Relaxed structures: Pnma PtSi(011) on Cmcm BaPd(010)

4 cells of PtSi(011) on 8 of BaPd(010), with [1-11] along [001]; the film is strained by +4.5% and −0.5% in the plane and −1.5% along its normal. The learned potential PET-MAD placed the film on the substrate, for up to three pairs of terminations. DFT then relaxed up to 6 Å on each side of the interface, with the rest of the substrate held and the rest of the film rigid, and the same atoms of each slab alone.

The interface (32 Ba, 32 Pd, 64 Pt and 64 Si atoms), relaxed in r2SCAN+rVV10:
192
Lattice="0 9.2219 0 -17.5788 -4.611 0 0 0 35.84" pbc="T T F"
Ba -15.381 -3.451 6.994
Ba -15.381 1.16 6.994
Ba -10.986 1.16 6.994
Ba -6.592 1.16 6.994
Ba -2.197 1.16 6.994
Ba -10.986 5.771 6.994
Ba -6.592 5.771 6.994
Ba -2.197 5.771 6.994
Pd -13.187 -1.144 7.974
Pd -8.793 -1.144 7.974
Pd -4.398 -1.143 7.974
Pd -13.187 3.467 7.974
Pd -8.793 3.467 7.974
Pd -4.398 3.467 7.974
Pd -0.003 3.467 7.974
Pd -0.003 8.078 7.974
Pd -17.576 -3.451 9.475
Pd -13.181 -3.451 9.475
Pd -17.576 1.16 9.475
Pd -13.181 1.16 9.475
Pd -8.786 1.16 9.475
Pd -4.391 1.16 9.475
Pd -8.786 5.771 9.475
Pd -4.391 5.771 9.475
Ba -15.384 -1.149 10.314
Ba -10.989 -1.149 10.314
Ba -6.594 -1.149 10.314
Ba -15.384 3.462 10.314
Ba -10.989 3.462 10.314
Ba -6.594 3.462 10.314
Ba -2.2 3.462 10.314
Ba -2.2 8.073 10.314
Ba -13.313 0.866 12.71
Ba -13.537 5.644 12.655
Ba -8.74 1.367 12.823
Ba -0.124 1.072 12.855
Ba -4.355 5.888 12.863
Ba -8.357 5.916 13.012
Ba -17.494 1.073 13.162
Ba -4.33 1.28 13.202
Pd -6.514 -0.856 13.424
Pd -10.914 -1.182 13.538
Pd -15.468 -1.383 13.568
Pd -2.218 3.748 13.576
Pd -10.999 5.297 13.645
Pd -15.43 3.559 13.716
Pd -11.304 2.651 13.78
Pd -6.528 3.678 13.839
Pd -2.186 8.075 13.756
Pd -15.464 -3.349 15.556
Pd -11.184 0.552 15.599
Pd -2.272 6.234 15.739
Ba -8.489 -0.36 16.01
Pd -2.702 0.302 16.027
Pd -15.757 -0.555 16.097
Ba -13.854 1.742 16.101
Pd -6.669 2.206 16.057
Ba -12.554 -2.407 16.182
Ba -0.712 2.514 16.196
Ba -9.767 3.705 16.211
Ba -4.051 3.787 16.198
Ba -5.093 7.735 16.248
Ba -17.249 3.261 16.29
Pd -7.045 5.145 16.277
Si -15.342 -3.462 17.96
Si -11.031 0.106 17.987
Si -8.159 6.439 17.986
Si -2.25 6.789 18.047
Si -16.841 0.079 18.059
Si -3.702 0.969 18.064
Si -6.687 3.375 18.082
Si -12.479 3.528 18.178
Pt -6.016 1.066 18.82
Pt -10.403 -2.368 18.886
Pt -14.859 -1.187 18.917
Pt -1.669 -0.169 18.938
Pt -1.562 4.536 18.926
Pt -14.802 3.424 18.976
Pt -6.006 5.531 19.029
Pt -10.439 2.205 19.078
Pt -8.624 -0.193 19.229
Pt -17.338 -2.505 19.268
Pt -12.988 1.051 19.273
Pt -17.413 2.144 19.293
Pt -4.168 3.193 19.297
Pt -8.623 4.394 19.333
Pt -13.085 5.695 19.274
Pt -4.214 7.859 19.3
Si -12.485 -1.269 19.821
Si -6.561 -1.3 19.78
Si -15.297 1.109 19.9
Si -8.098 2.046 19.873
Si -2.073 2.176 19.857
Si -16.892 4.438 19.86
Si -10.954 4.609 19.929
Si -3.687 5.519 19.868
Si -9.836 -1.457 21.044
Si -5.454 1.916 21.046
Si -15.836 -1.592 21.076
Si -2.664 -0.468 21.104
Si -14.231 4.33 21.119
Si -7.067 5.302 21.144
Si -1.052 5.429 21.108
Si -11.495 1.86 21.169
Pt -0.548 3.119 21.947
Pt -13.776 -2.66 21.986
Pt -4.942 -0.359 21.973
Pt -9.386 0.78 21.962
Pt -13.777 1.988 21.961
Pt -4.993 4.2 21.96
Pt -9.363 5.45 21.954
Pt -0.589 7.693 21.972
Pt -16.363 -3.912 22.139
Pt -7.503 -1.578 22.096
Pt -11.964 -0.467 22.127
Pt -3.108 1.869 22.12
Pt -7.558 2.954 22.136
Pt -3.176 6.422 22.136
Pt -16.304 0.73 22.16
Pt -11.915 4.205 22.197
Si -11.434 -2.754 22.98
Si -14.235 -0.36 22.978
Si -7.037 0.66 22.973
Si -1.059 0.782 22.971
Si -15.845 3.002 22.983
Si -9.831 3.098 22.984
Si -2.649 4.122 22.974
Si -5.455 6.534 22.967
Si -14.691 -3.101 24.132
Si -17.521 -0.699 24.128
Si -10.296 0.357 24.132
Si -4.337 0.453 24.128
Si -13.126 2.759 24.128
Si -5.901 3.815 24.132
Si -8.732 6.217 24.128
Si -1.507 7.274 24.132
Pt -16.989 -2.992 24.97
Pt -8.247 -0.749 24.98
Pt -12.595 0.466 24.97
Pt -17.037 1.557 24.98
Pt -3.853 2.709 24.98
Pt -8.2 3.924 24.97
Pt -12.642 5.015 24.98
Pt -3.805 7.383 24.97
Pt -10.802 -1.974 25.171
Pt -15.175 -0.803 25.167
Pt -1.991 0.35 25.167
Pt -6.407 1.484 25.171
Pt -10.78 2.656 25.167
Pt -15.196 3.789 25.171
Pt -2.012 4.942 25.171
Pt -6.385 6.114 25.167
Si -13.076 -1.853 26.011
Si -5.932 -0.847 26.012
Si -14.721 1.458 26.012
Si -8.681 1.605 26.011
Si -1.537 2.611 26.012
Si -17.47 3.911 26.011
Si -10.326 4.916 26.012
Si -4.286 5.064 26.011
Si -16.385 -2.135 27.233
Si -9.23 -1.117 27.239
Si -11.991 1.323 27.233
Si -4.835 2.341 27.239
Si -13.624 4.646 27.239
Si -7.596 4.781 27.233
Si -0.44 5.799 27.239
Si -3.201 8.239 27.233
Pt -11.563 -1.026 27.922
Pt -15.884 0.169 27.924
Pt -2.7 1.321 27.924
Pt -7.168 2.432 27.922
Pt -11.49 3.627 27.924
Pt -15.958 4.738 27.922
Pt -2.774 5.891 27.922
Pt -7.095 7.085 27.924
Pt -14.079 -2.257 28.128
Pt -5.306 0.048 28.125
Pt -9.684 1.202 28.128
Pt -14.095 2.354 28.125
Pt -0.911 3.506 28.125
Pt -5.289 4.66 28.128
Pt -9.7 5.812 28.125
Pt -0.895 8.118 28.128
Si -13.585 0.044 28.896
Si -7.613 0.126 28.908
Si -0.401 1.197 28.896
Si -16.403 2.431 28.908
Si -9.19 3.503 28.896
Si -3.219 3.584 28.908
Si -12.008 5.889 28.908
Si -4.795 6.961 28.896

The strained slab of Pnma PtSi(011) alone (64 Pt and 64 Si atoms), relaxed in r2SCAN+rVV10:
128
Lattice="0 9.2219 0 -17.5788 -4.611 0 0 0 24" pbc="T T F"
Si -15.316 -3.544 6.549
Si -16.93 -0.222 6.524
Si -10.921 -0.085 6.549
Si -3.746 0.93 6.524
Si -12.535 3.236 6.524
Si -6.527 3.373 6.549
Si -8.141 6.694 6.524
Si -2.132 6.831 6.549
Pt -10.409 -2.415 7.477
Pt -14.85 -1.278 7.477
Pt -1.665 -0.125 7.477
Pt -6.014 1.043 7.477
Pt -10.455 2.18 7.477
Pt -14.803 3.349 7.477
Pt -1.619 4.501 7.477
Pt -6.06 5.638 7.477
Pt -17.406 -2.447 7.655
Pt -8.683 -0.168 7.652
Pt -13.011 1.011 7.655
Pt -17.472 2.137 7.652
Pt -4.288 3.29 7.652
Pt -8.616 4.47 7.655
Pt -13.078 5.596 7.652
Pt -4.222 7.928 7.655
Si -12.527 -1.338 8.264
Si -6.562 -1.243 8.264
Si -15.351 1.062 8.264
Si -8.133 2.12 8.264
Si -2.167 2.215 8.263
Si -16.922 4.426 8.264
Si -10.956 4.52 8.264
Si -3.738 5.579 8.264
Si -15.906 -1.636 9.545
Si -9.819 -1.455 9.539
Si -2.721 -0.483 9.545
Si -11.511 1.822 9.545
Si -5.424 2.003 9.539
Si -14.213 4.308 9.539
Si -7.116 5.28 9.545
Si -1.029 5.461 9.539
Pt -13.812 -2.671 10.405
Pt -4.967 -0.314 10.404
Pt -9.417 0.787 10.405
Pt -13.756 1.991 10.404
Pt -0.572 3.144 10.404
Pt -5.023 4.245 10.405
Pt -9.362 5.449 10.404
Pt -0.628 7.704 10.405
Pt -16.39 -3.94 10.552
Pt -7.514 -1.552 10.559
Pt -11.995 -0.481 10.552
Pt -16.303 0.753 10.559
Pt -3.119 1.906 10.559
Pt -7.6 2.977 10.552
Pt -11.909 4.211 10.559
Pt -3.206 6.435 10.551
Si -11.459 -2.764 11.409
Si -14.261 -0.356 11.403
Si -7.064 0.694 11.409
Si -1.077 0.797 11.403
Si -15.853 3 11.409
Si -9.866 3.102 11.403
Si -2.669 4.153 11.409
Si -5.472 6.56 11.403
Si -14.706 -3.09 12.565
Si -17.536 -0.689 12.561
Si -10.311 0.368 12.565
Si -4.352 0.464 12.561
Si -13.141 2.77 12.561
Si -5.917 3.826 12.565
Si -8.747 6.228 12.561
Si -1.522 7.284 12.565
Pt -17.004 -2.981 13.403
Pt -8.262 -0.738 13.412
Pt -12.61 0.477 13.403
Pt -17.052 1.567 13.412
Pt -3.868 2.72 13.412
Pt -8.215 3.935 13.403
Pt -12.657 5.026 13.412
Pt -3.82 7.393 13.403
Pt -10.817 -1.964 13.604
Pt -15.19 -0.792 13.6
Pt -2.006 0.361 13.6
Pt -6.422 1.495 13.604
Pt -10.795 2.666 13.6
Pt -15.211 3.8 13.604
Pt -2.027 4.953 13.604
Pt -6.401 6.125 13.6
Si -13.091 -1.842 14.444
Si -5.947 -0.837 14.445
Si -14.736 1.469 14.445
Si -8.696 1.616 14.444
Si -1.552 2.622 14.445
Si -17.485 3.922 14.444
Si -10.341 4.927 14.445
Si -4.301 5.074 14.444
Si -16.4 -2.125 15.666
Si -9.245 -1.107 15.672
Si -12.006 1.334 15.666
Si -4.85 2.352 15.672
Si -13.64 4.657 15.672
Si -7.611 4.792 15.666
Si -0.456 5.81 15.672
Si -3.216 8.25 15.666
Pt -11.578 -1.015 16.355
Pt -15.9 0.179 16.357
Pt -2.715 1.332 16.357
Pt -7.183 2.443 16.355
Pt -11.505 3.638 16.357
Pt -15.973 4.749 16.355
Pt -2.789 5.901 16.355
Pt -7.11 7.096 16.357
Pt -14.094 -2.246 16.561
Pt -5.321 0.059 16.558
Pt -9.699 1.212 16.561
Pt -14.11 2.364 16.558
Pt -0.926 3.517 16.558
Pt -5.304 4.671 16.561
Pt -9.716 5.823 16.558
Pt -0.91 8.129 16.561
Si -13.6 0.055 17.328
Si -7.628 0.136 17.341
Si -0.416 1.208 17.328
Si -16.418 2.442 17.341
Si -9.205 3.513 17.328
Si -3.234 3.595 17.341
Si -12.023 5.9 17.341
Si -4.81 6.972 17.328
